Relaxed structures: P21/c Co2Al9(101) on Fm-3m Cu(110)

2 cells of Co2Al9(101) on 15 of Cu(110), with [10-1] along [001]; the film is strained by +1.5% and −1.5% in the plane and +0.1% along its normal. The learned potential PET-MAD placed the film on the substrate, for up to three pairs of terminations. DFT then relaxed up to 6 Å on each side of the interface, with the rest of the substrate held and the rest of the film rigid, and the same atoms of each slab alone.

The interface (90 Al, 20 Co and 150 Cu atoms), relaxed in r2SCAN+rVV10:
260
Lattice="0 10.7081 0 -12.6197 0 0 0 0 38.4" pbc="T T F"
Cu -11.354 1.783 7.6
Cu -8.83 1.783 7.6
Cu -6.306 1.783 7.6
Cu -3.782 1.783 7.6
Cu -1.258 1.783 7.6
Cu -11.354 5.352 7.6
Cu -8.83 5.352 7.6
Cu -6.306 5.352 7.6
Cu -3.782 5.352 7.6
Cu -1.258 5.352 7.6
Cu -11.354 8.921 7.6
Cu -8.83 8.921 7.6
Cu -6.306 8.921 7.6
Cu -3.782 8.921 7.6
Cu -1.258 8.921 7.6
Cu -12.616 3.568 8.735
Cu -10.092 3.568 8.735
Cu -7.568 3.568 8.735
Cu -5.044 3.568 8.735
Cu -2.52 3.568 8.735
Cu -12.616 7.137 8.735
Cu -10.092 7.137 8.735
Cu -7.568 7.137 8.735
Cu -5.044 7.137 8.735
Cu -2.52 7.137 8.735
Cu -12.616 10.706 8.735
Cu -10.092 10.706 8.735
Cu -7.568 10.706 8.735
Cu -5.044 10.706 8.735
Cu -2.52 10.706 8.735
Cu -11.353 1.785 10.033
Cu -8.829 1.785 10.033
Cu -6.305 1.785 10.033
Cu -3.781 1.785 10.033
Cu -1.257 1.785 10.033
Cu -11.353 5.354 10.033
Cu -8.829 5.354 10.033
Cu -6.305 5.354 10.033
Cu -3.781 5.354 10.033
Cu -1.257 5.354 10.033
Cu -11.353 8.924 10.033
Cu -8.829 8.924 10.033
Cu -6.305 8.924 10.033
Cu -3.781 8.924 10.033
Cu -1.257 8.924 10.033
Cu -12.618 0 11.268
Cu -10.094 0 11.268
Cu -7.57 0 11.268
Cu -5.046 0 11.268
Cu -2.523 0 11.268
Cu -12.618 3.569 11.268
Cu -10.094 3.569 11.268
Cu -7.57 3.569 11.268
Cu -5.046 3.569 11.268
Cu -2.523 3.569 11.268
Cu -12.618 7.139 11.268
Cu -10.094 7.139 11.268
Cu -7.57 7.139 11.268
Cu -5.046 7.139 11.268
Cu -2.523 7.139 11.268
Cu -11.358 1.785 12.506
Cu -8.834 1.785 12.506
Cu -6.31 1.785 12.506
Cu -3.786 1.785 12.506
Cu -1.262 1.785 12.506
Cu -11.358 5.354 12.506
Cu -8.834 5.354 12.506
Cu -6.31 5.354 12.506
Cu -3.786 5.354 12.506
Cu -1.262 5.354 12.506
Cu -11.358 8.924 12.506
Cu -8.834 8.924 12.506
Cu -6.31 8.924 12.506
Cu -3.786 8.924 12.506
Cu -1.262 8.924 12.506
Cu -10.091 3.587 13.73
Cu -5.055 3.555 13.729
Cu -0.004 3.59 13.742
Cu -5.045 0.004 13.769
Cu -7.573 3.572 13.818
Cu -2.52 3.572 13.759
Cu -10.094 7.138 13.769
Cu -7.568 7.147 13.77
Cu -0.012 7.149 13.793
Cu -5.049 7.156 13.752
Cu -2.534 7.162 13.787
Cu -10.107 10.686 13.769
Cu -7.584 10.703 13.761
Cu -2.517 10.693 13.794
Cu -0.006 10.667 13.758
Cu -11.365 1.771 14.947
Cu -6.34 1.744 15.041
Cu -8.845 1.767 15.011
Cu -3.767 1.765 15.029
Cu -1.252 1.778 14.977
Cu -11.371 5.396 15.006
Cu -6.321 5.373 15.02
Cu -3.788 5.375 14.961
Cu -1.283 5.397 15.05
Cu -8.855 8.911 15.007
Cu -6.302 8.951 15.007
Cu -8.811 5.389 15.059
Cu -11.374 8.865 15.072
Cu -1.284 8.889 15.091
Cu -3.781 8.956 15.063
Cu -5.086 3.543 16.132
Cu -10.07 3.596 16.138
Cu -2.542 3.587 16.239
Cu -0.002 3.612 16.191
Cu -5.043 7.201 16.217
Cu -0.026 10.65 16.212
Cu -5.009 0.035 16.311
Cu -10.124 7.12 16.322
Cu -7.6 7.236 16.292
Cu -10.132 10.647 16.273
Cu -7.596 10.629 16.274
Cu -2.506 0.008 16.378
Cu -7.564 3.551 16.42
Cu -0.049 7.122 16.419
Cu -2.541 7.163 16.369
Cu -11.34 1.791 17.334
Cu -1.292 1.868 17.398
Cu -3.863 5.309 17.369
Cu -8.805 1.642 17.49
Cu -11.353 5.333 17.53
Cu -6.394 5.536 17.478
Cu -6.255 8.998 17.537
Cu -6.401 1.64 17.612
Cu -3.814 1.936 17.604
Cu -1.317 5.228 17.626
Cu -8.788 5.345 17.627
Cu -8.946 8.893 17.564
Cu -11.418 8.884 17.706
Cu -3.714 9.006 17.662
Cu -1.273 8.889 17.843
Cu -5.51 3.635 18.428
Cu -9.999 3.357 18.467
Cu -0.028 0.265 18.562
Cu -12.554 3.493 18.647
Cu -4.987 7.192 18.655
Cu -10.245 0.138 18.848
Cu -7.721 10.552 18.837
Cu -4.923 0.19 18.867
Cu -2.557 6.863 18.88
Cu -10.018 6.979 18.878
Cu -7.492 7.303 18.906
Cu -2.459 0.24 18.975
Cu -0.013 6.973 19.032
Cu -7.771 3.524 19.114
Cu -2.282 3.158 19.164
Al -3.939 4.807 19.703
Al -10.83 4.846 19.977
Al -9.2 8.901 20.114
Al -6.035 9.218 20.094
Co -11.195 2.324 20.227
Co -4.614 2.426 20.179
Al -3.131 8.789 20.213
Al -12.148 9.425 20.166
Al -6.766 1.404 20.378
Al -0.798 1.428 20.494
Al -8.354 5.747 20.715
Al -6.245 4.075 20.936
Al -5.13 6.783 20.913
Al -0.346 3.923 21.035
Al -11.119 7.141 21.018
Al -3.781 0.459 21.179
Al -2.161 5.874 21.17
Al -10.05 0.467 21.289
Al -9.154 3.061 21.254
Co -7.843 10.217 21.541
Co -1.615 10.197 21.537
Al -2.88 3.091 21.576
Al -0.929 8.024 21.875
Al -7.356 7.987 22.016
Co -6.52 5.872 22.534
Co -0.122 5.879 22.474
Al -5.229 2.241 22.561
Al -11.551 2.268 22.575
Al -10.533 4.9 22.82
Al -4.285 4.933 22.927
Al -12.186 10.214 22.889
Al -5.864 10.199 22.883
Al -7.899 1.324 23.105
Al -1.593 1.28 23.199
Al -4.849 7.543 23.384
Al -7.437 3.907 23.535
Al -11.171 7.523 23.488
Al -9.072 9.316 23.46
Al -2.722 9.295 23.469
Al -1.13 3.923 23.646
Co -9.598 2.951 23.929
Al -8.449 6.508 23.861
Al -2.077 6.572 23.86
Co -3.305 2.95 23.982
Al -10.344 0.791 24.401
Al -4.042 0.772 24.398
Al -6.03 5.716 24.949
Co -4.786 9.338 24.888
Co -11.095 9.362 24.904
Al -12.307 5.701 24.954
Al -6.99 8.355 25.227
Al -11.663 2.984 25.3
Al -5.353 2.984 25.3
Al -0.672 8.368 25.261
Al -9.628 4.74 25.584
Al -3.318 4.74 25.584
Al -6.474 0.261 25.652
Al -0.164 0.261 25.652
Al -8.534 2.007 25.941
Al -2.224 2.007 25.941
Al -10.113 7.366 25.921
Al -3.803 7.366 25.921
Co -7.932 6.397 26.286
Co -1.622 6.397 26.286
Al -9.182 9.983 26.276
Al -2.872 9.983 26.276
Al -7.198 4.243 26.77
Al -0.888 4.243 26.77
Co -6.5 2.078 27.297
Co -0.19 2.078 27.297
Al -11.52 9.12 27.337
Al -5.21 9.12 27.337
Al -12.104 6.449 27.652
Al -5.794 6.449 27.652
Al -10.642 1.085 27.766
Al -4.332 1.085 27.766
Al -7.938 8.139 27.919
Al -1.628 8.139 27.919
Al -11.114 3.714 27.961
Al -4.804 3.714 27.961
Al -9.162 5.574 28.122
Al -2.852 5.574 28.122
Al -7.467 0.114 28.19
Al -1.157 0.114 28.19
Al -8.503 2.823 28.6
Al -2.193 2.823 28.6
Co -9.593 9.813 28.808
Co -3.283 9.813 28.808
Al -10.232 7.692 29.546
Al -3.922 7.692 29.546
Co -11.026 5.545 29.632
Co -4.716 5.545 29.632
Al -11.71 9.963 29.912
Al -5.4 9.963 29.912
Al -6.352 1.76 29.971
Al -0.042 1.76 29.971
Al -6.693 4.411 29.97
Al -0.383 4.411 29.97
Al -6.543 7.066 30.251
Al -0.234 7.066 30.251
Al -9.378 0.957 30.359
Al -3.068 0.957 30.359
Al -7.956 9.267 30.444
Al -1.646 9.267 30.444
Al -10.533 3.386 30.643
Al -4.223 3.386 30.643
Al -8.919 5.418 30.825
Al -2.609 5.418 30.825
Co -8.258 2.962 30.905
Co -1.949 2.962 30.905

The strained slab of P21/c Co2Al9(101) alone (90 Al and 20 Co atoms), relaxed in r2SCAN+rVV10:
110
Lattice="0 10.7081 0 -12.6197 0 0 0 0 25.6" pbc="T T F"
Al -4.11 4.172 7.066
Al -10.554 4.618 7.271
Co -4.971 2.172 7.907
Co -11.177 2.481 7.878
Al -12.103 9.504 7.868
Al -3.257 0.592 7.995
Al -5.701 10.432 8.043
Al -7.34 1.618 8.106
Al -0.499 1.27 8.177
Al -11.45 6.86 8.171
Al -4.815 6.469 8.302
Al -0.261 3.945 8.487
Al -10.041 0.547 8.627
Al -6.431 4.012 8.552
Al -9.601 8.693 8.603
Al -3.513 8.746 8.576
Al -2.323 5.614 8.842
Al -8.703 5.919 8.87
Al -2.976 2.966 9.119
Al -9.232 3.178 9.057
Co -1.561 10.133 9.11
Al -7.044 8.089 9.197
Co -7.895 10.244 9.183
Al -1.011 7.948 9.419
Co -6.49 5.945 9.974
Co -0.189 5.877 10.005
Al -5.314 2.149 10.206
Al -11.556 2.268 10.206
Al -4.365 4.846 10.545
Al -10.652 4.907 10.512
Al -12.186 10.186 10.516
Al -6.061 10.132 10.721
Al -7.971 1.337 10.803
Al -1.629 1.252 10.772
Al -11.091 7.591 10.831
Al -4.794 7.575 10.87
Al -7.426 3.946 11.169
Al -1.134 3.895 11.182
Al -8.898 9.32 11.195
Al -2.648 9.294 11.155
Al -8.377 6.619 11.44
Al -2.102 6.554 11.455
Co -3.329 2.916 11.572
Co -9.624 2.969 11.575
Al -10.353 0.777 12.003
Al -4.042 0.768 12.059
Al -12.318 5.763 12.515
Al -6.002 5.774 12.537
Co -11.094 9.345 12.502
Co -4.776 9.344 12.53
Al -11.671 3 12.895
Al -5.361 3 12.895
Al -6.949 8.361 12.889
Al -0.639 8.357 12.852
Al -6.482 0.276 13.247
Al -0.172 0.276 13.247
Al -9.636 4.756 13.179
Al -3.326 4.756 13.179
Al -8.542 2.023 13.537
Al -2.232 2.023 13.537
Al -10.121 7.382 13.517
Al -3.811 7.382 13.517
Co -7.94 6.413 13.881
Co -1.63 6.413 13.881
Al -9.19 9.999 13.871
Al -2.88 9.999 13.871
Al -7.206 4.258 14.366
Al -0.896 4.258 14.366
Co -6.508 2.093 14.892
Co -0.198 2.093 14.892
Al -11.528 9.136 14.932
Al -5.218 9.136 14.932
Al -12.112 6.464 15.248
Al -5.802 6.464 15.248
Al -10.65 1.1 15.361
Al -4.34 1.1 15.361
Al -7.946 8.155 15.514
Al -1.636 8.155 15.514
Al -11.122 3.73 15.556
Al -4.812 3.73 15.556
Al -9.17 5.589 15.717
Al -2.86 5.589 15.717
Al -7.475 0.13 15.785
Al -1.165 0.13 15.785
Al -8.511 2.838 16.195
Al -2.201 2.838 16.195
Co -9.601 9.829 16.403
Co -3.291 9.829 16.403
Al -10.24 7.708 17.142
Al -3.93 7.708 17.142
Co -11.034 5.561 17.227
Co -4.724 5.561 17.227
Al -11.718 9.979 17.507
Al -5.408 9.979 17.507
Al -6.36 1.776 17.567
Al -0.05 1.776 17.567
Al -6.701 4.426 17.565
Al -0.391 4.426 17.565
Al -6.551 7.082 17.846
Al -0.242 7.082 17.846
Al -9.386 0.973 17.954
Al -3.076 0.973 17.954
Al -7.964 9.283 18.039
Al -1.654 9.283 18.039
Al -10.541 3.401 18.238
Al -4.231 3.401 18.238
Al -8.927 5.434 18.42
Al -2.617 5.434 18.42
Co -8.267 2.978 18.5
Co -1.957 2.978 18.5
